Relaxed surfaces of Ni2V2O7 (P21/c)

Miller indices refer to the conventional cell with roughly a = 6.5 Å, b = 8.3 Å, c = 9.3 Å, beta = 99.9°. A slab's termination, or an adsorbate's site, needn't be the most stable one. Unless it was free, the lattice is the bulk crystal's, which may come from another functional.

A (010) slab with OH added as an adsorbate (1 H, 8 Ni, 29 O and 8 V atoms, net moment 1 μB), relaxed in r2SCAN with the first 32 atoms held:
46
Lattice="6.4985 0 0 1.5872 9.1694 0 0 0 24.8886" pbc="T T F"
O 2.617 3.486 5.705
V 2.904 3.46 7.257
O 4.59 3.612 7.652
O 2.751 1.696 7.95
O 5.937 6.265 7.945
O 6.756 8.894 8.015
O 1.771 4.474 8.117
Ni 6.297 4.334 8.161
Ni 4.808 1.629 8.255
O 6.635 2.277 8.45
V 6.556 7.486 8.883
V 1.532 1.748 9.262
O 1.511 6.911 9.653
O 1.293 0.293 10.093
O 6.341 4.56 10.144
Ni 1.813 4.925 10.09
O 3.733 5.506 10.139
Ni 3.324 7.479 10.136
O 4.583 1.418 10.157
O 5.315 7.995 10.205
O 2.083 2.949 10.362
V 4.97 4.849 11.135
V 4.177 0.265 11.257
O 2.876 7.533 12.03
O 4.521 3.41 12.187
O 5.377 6.002 12.235
O 7.135 9.145 12.249
Ni 1.019 0.34 12.302
O 2.939 0.921 12.254
Ni 2.53 2.895 12.257
O 2.087 4.878 12.299
O 0.717 2.326 12.739
V 2.39 6.311 13.177
V 5.761 2.909 13.488
Ni 5.556 6.239 14.13
O 7.404 6.752 14.06
Ni 7.081 8.811 14.205
O 2.509 9.073 14.232
O 5.937 4.356 14.317
O 3.69 6.022 14.264
O 5.121 1.67 14.414
O 5.305 8.044 14.496
V 3.876 8.836 15.326
H 3.623 1.61 15.409
O 2.908 1.198 15.937
O 3.333 8.027 16.563

A (010) slab (8 Ni, 28 O and 8 V atoms), relaxed in r2SCAN with the first 32 atoms held:
44
Lattice="6.4985 0 0 1.5872 9.1694 0 0 0 24.8886" pbc="T T F"
O 2.617 3.486 5.705
V 2.904 3.46 7.257
O 4.59 3.612 7.652
O 2.751 1.696 7.95
O 5.937 6.265 7.945
O 6.756 8.894 8.015
O 1.771 4.474 8.117
Ni 6.297 4.334 8.161
Ni 4.808 1.629 8.255
O 6.635 2.277 8.45
V 6.556 7.486 8.883
V 1.532 1.748 9.262
O 1.511 6.911 9.653
O 1.293 0.293 10.093
O 6.341 4.56 10.144
Ni 1.813 4.925 10.09
O 3.733 5.506 10.139
Ni 3.324 7.479 10.136
O 4.583 1.418 10.157
O 5.315 7.995 10.205
O 2.083 2.949 10.362
V 4.97 4.849 11.135
V 4.177 0.265 11.257
O 2.876 7.533 12.03
O 4.521 3.41 12.187
O 5.377 6.002 12.235
O 7.135 9.145 12.249
Ni 1.019 0.34 12.302
O 2.939 0.921 12.254
Ni 2.53 2.895 12.257
O 2.087 4.878 12.299
O 0.717 2.326 12.739
V 2.325 6.332 13.131
V 5.762 2.901 13.51
O 7.428 6.861 13.943
Ni 5.601 6.213 14.138
Ni 7.092 8.918 14.233
O 2.567 9.056 14.275
O 5.143 1.68 14.447
O 5.96 4.308 14.38
O 3.546 6.28 14.441
O 5.385 8.195 14.742
V 3.7 8.044 15.136
O 3.406 8.069 16.688

A (010) slab (8 Ni, 28 O and 8 V atoms), relaxed in HSE06+D4 with the first 32 atoms held:
44
Lattice="6.4985 0 0 1.5872 9.1694 0 0 0 24.8886" pbc="T T F"
O 2.617 3.486 5.705
V 2.904 3.46 7.257
O 4.59 3.612 7.652
O 2.751 1.696 7.95
O 5.937 6.265 7.945
O 6.756 8.894 8.015
O 1.771 4.474 8.117
Ni 6.297 4.334 8.161
Ni 4.808 1.629 8.255
O 6.635 2.277 8.45
V 6.556 7.486 8.883
V 1.532 1.748 9.262
O 1.511 6.911 9.653
O 1.293 0.293 10.093
O 6.341 4.56 10.144
Ni 1.813 4.925 10.09
O 3.733 5.506 10.139
Ni 3.324 7.479 10.136
O 4.583 1.418 10.157
O 5.315 7.995 10.205
O 2.083 2.949 10.362
V 4.97 4.849 11.135
V 4.177 0.265 11.257
O 2.876 7.533 12.03
O 4.521 3.41 12.187
O 5.377 6.002 12.235
O 7.135 9.145 12.249
Ni 1.019 0.34 12.302
O 2.939 0.921 12.254
Ni 2.53 2.895 12.257
O 2.087 4.878 12.299
O 0.717 2.326 12.739
V 2.323 6.33 13.105
V 5.768 2.892 13.495
O 7.439 6.842 13.9
Ni 5.607 6.189 14.153
Ni 7.064 8.909 14.255
O 2.56 9.033 14.338
O 5.137 1.701 14.427
O 5.98 4.271 14.365
O 3.514 6.279 14.425
O 5.357 8.167 14.773
V 3.68 8.014 15.158
O 3.393 7.988 16.695

A (010) slab with OH added as an adsorbate (1 H, 8 Ni, 29 O and 8 V atoms, net moment 1 μB), relaxed in HSE06+D4 with the first 32 atoms held:
46
Lattice="6.4985 0 0 1.5872 9.1694 0 0 0 24.8886" pbc="T T F"
O 2.617 3.486 5.705
V 2.904 3.46 7.257
O 4.59 3.612 7.652
O 2.751 1.696 7.95
O 5.937 6.265 7.945
O 6.756 8.894 8.015
O 1.771 4.474 8.117
Ni 6.297 4.334 8.161
Ni 4.808 1.629 8.255
O 6.635 2.277 8.45
V 6.556 7.486 8.883
V 1.532 1.748 9.262
O 1.511 6.911 9.653
O 1.293 0.293 10.093
O 6.341 4.56 10.144
Ni 1.813 4.925 10.09
O 3.733 5.506 10.139
Ni 3.324 7.479 10.136
O 4.583 1.418 10.157
O 5.315 7.995 10.205
O 2.083 2.949 10.362
V 4.97 4.849 11.135
V 4.177 0.265 11.257
O 2.876 7.533 12.03
O 4.521 3.41 12.187
O 5.377 6.002 12.235
O 7.135 9.145 12.249
Ni 1.019 0.34 12.302
O 2.939 0.921 12.254
Ni 2.53 2.895 12.257
O 2.087 4.878 12.299
O 0.717 2.326 12.739
V 2.388 6.308 13.149
V 5.773 2.908 13.472
O 7.414 6.743 14.033
Ni 5.559 6.24 14.149
O 3.677 6.021 14.228
Ni 7.101 8.813 14.219
O 5.951 4.339 14.295
O 2.539 9.089 14.268
O 5.128 1.707 14.399
O 5.303 8.024 14.531
V 3.879 8.841 15.353
H 3.621 1.634 15.453
O 2.936 1.176 15.973
O 3.337 8.038 16.571
